Relaxed structures: Ge/GaAs0.6875Sb0.3125 on Ge(110)

Each layer is strained to the substrate's lattice, and an alloy is one quasirandom cell.

Bulk GaAs0.6875Sb0.3125, strained in its (110) plane (11 As, 16 Ga and 5 Sb atoms), relaxed in r2SCAN+rVV10:
32
Lattice="7.9903 0 0 0 11.3 0 0 0 8.3255" pbc="T T T"
Ga 3.915 0.093 1.045
Ga 0.001 5.615 1.045
As 1.997 4.218 1.066
As 5.991 4.22 1.068
Ga 3.994 5.57 1.136
As 2.002 9.874 1.086
Sb 5.994 9.863 1.075
Ga 0.089 0.038 1.157
Ga 2.006 8.392 3.043
As 0.015 1.494 3.093
As 3.981 1.47 3.108
Ga 1.996 2.874 3.118
Ga 5.995 2.854 3.105
As 0.018 6.961 3.108
As 3.972 6.964 3.103
Ga 5.981 8.301 3.119
Ga 0.001 0.133 5.073
Ga 3.979 5.593 5.1
Ga 3.987 0.183 5.209
As 1.999 4.215 5.174
As 5.989 4.221 5.176
Ga 0.016 5.629 5.199
Sb 1.997 9.868 5.181
Sb 5.988 9.871 5.165
Sb 0.006 1.449 7.298
As 3.973 1.48 7.305
Ga 5.906 2.939 7.301
Ga 2.068 2.96 7.284
As 0.031 6.961 7.301
Sb 3.984 6.982 7.296
Ga 6.105 8.415 7.282
Ga 1.908 8.501 7.388

A superlattice of the two layers (22 As, 32 Ga, 64 Ge and 10 Sb atoms), relaxed in r2SCAN:
128
Lattice="7.9903 0 0 0 11.3 0 0 0 32.6317" pbc="T T T"
Ge 3.996 0.033 0.964
Ge 2.006 4.265 0.99
Ge 5.982 4.266 0.982
Ge 0 5.662 1.012
Ge 1.988 9.915 0.991
Ge 6 9.913 1.007
Ge 7.987 0 1.117
Ge 3.994 5.635 1.163
Ge 3.995 1.477 2.966
Ge 7.989 1.482 3.047
Ge 1.991 2.883 3.002
Ge 5.998 2.885 3
Ge 7.989 7.15 2.975
Ge 2.003 8.56 3.024
Ge 5.985 8.559 3.031
Ge 3.994 7.152 3.059
Ge 3.994 0.068 4.986
Ge 7.989 0.064 5.035
Ge 1.997 4.299 5.002
Ge 5.991 4.3 5.003
Ge 0 5.717 4.976
Ge 3.993 5.713 5.028
Ge 1.996 9.956 5.028
Ge 5.992 9.956 5.026
Ge 0 1.484 7.022
Ge 3.994 1.485 6.993
Ge 1.995 2.897 7.009
Ge 5.994 2.897 7.014
Ge 0.001 7.121 6.992
Ge 3.993 7.121 7.023
Ge 1.998 8.538 7.022
Ge 5.991 8.534 7.009
Ge 3.996 0.068 8.998
Ge 7.989 0.066 9.012
Ge 1.998 4.3 9.017
Ge 5.992 4.302 9.024
Ge 0.001 5.715 9.002
Ge 3.994 5.713 9.018
Ge 1.997 9.952 9.022
Ge 5.993 9.954 8.994
Ge 3.999 1.471 11.012
Ge 7.987 1.472 11.011
Ge 1.997 2.877 11.013
Ge 5.994 2.89 11.031
Ge 3.999 7.13 11.007
Ge 7.987 7.129 11.004
Ge 1.999 8.539 11.024
Ge 5.992 8.548 10.988
Ge 0.001 0.074 13.014
Ge 3.996 0.076 13.029
Ge 1.999 4.311 12.995
Ge 5.993 4.307 13.038
Ge 0.008 5.718 13.007
Ge 3.988 5.717 12.997
Ge 1.998 9.965 13.02
Ge 5.994 9.961 12.978
Ge 5.993 8.432 14.872
Ge 0.023 1.443 15.037
Ge 5.996 2.827 15.009
Ge 1.996 2.866 14.968
Ge 0.014 7.067 15.045
Ge 3.982 7.068 15.021
Ge 2 8.505 14.987
Ge 3.974 1.445 15.068
Ga 0.096 0.047 17.016
As 1.999 4.194 17.039
Ga 0 5.611 17.012
Ga 3.996 5.601 16.959
Ga 3.905 0.059 17.074
As 5.993 4.191 17.052
As 2.002 9.828 17.067
Sb 5.994 9.834 17.055
As 0.016 1.43 19.026
As 3.974 6.873 19.032
Ga 2.003 8.305 19
As 3.981 1.413 19.13
Ga 1.999 2.818 19.091
Ga 5.992 2.796 19.084
As 0.02 6.878 19.114
Ga 5.985 8.215 19.07
Ga 0.002 0.071 21.011
As 1.998 4.154 21.146
As 5.992 4.159 21.149
Ga 3.981 5.526 21.054
Sb 1.998 9.803 21.126
Sb 5.987 9.806 21.111
Ga 3.987 0.119 21.206
Ga 0.015 5.564 21.194
Sb 0.007 1.373 23.248
Ga 2.068 2.889 23.247
Sb 3.984 6.923 23.248
Ga 6.106 8.358 23.24
As 3.974 1.412 23.289
Ga 5.909 2.867 23.26
As 0.029 6.903 23.278
Ga 1.904 8.439 23.335
Ga 3.915 0.024 25.338
As 1.997 4.156 25.347
As 5.993 4.157 25.34
Ga 0 5.55 25.336
Ga 3.995 5.507 25.416
As 2.002 9.808 25.357
Sb 5.993 9.792 25.373
Ga 0.089 11.27 25.44
Ga 2.006 8.326 27.308
As 0.018 1.427 27.377
As 3.979 1.406 27.386
Ga 1.997 2.815 27.397
Ga 5.994 2.784 27.364
As 0.021 6.897 27.391
As 3.97 6.895 27.393
Ga 5.981 8.229 27.423
Ga 0 0.052 29.352
As 5.991 4.149 29.421
Ga 3.986 5.521 29.395
Sb 1.999 9.79 29.445
Ga 3.993 0.098 29.466
As 1.998 4.146 29.459
Ga 0.007 5.561 29.472
Sb 5.99 9.787 29.483
As 3.997 1.428 31.536
As 0 6.955 31.549
Sb 7.986 1.427 31.555
Ga 2.088 2.928 31.593
Ga 5.899 2.942 31.572
Sb 3.998 6.981 31.571
Ga 1.894 8.468 31.682
Ga 6.1 8.468 31.71
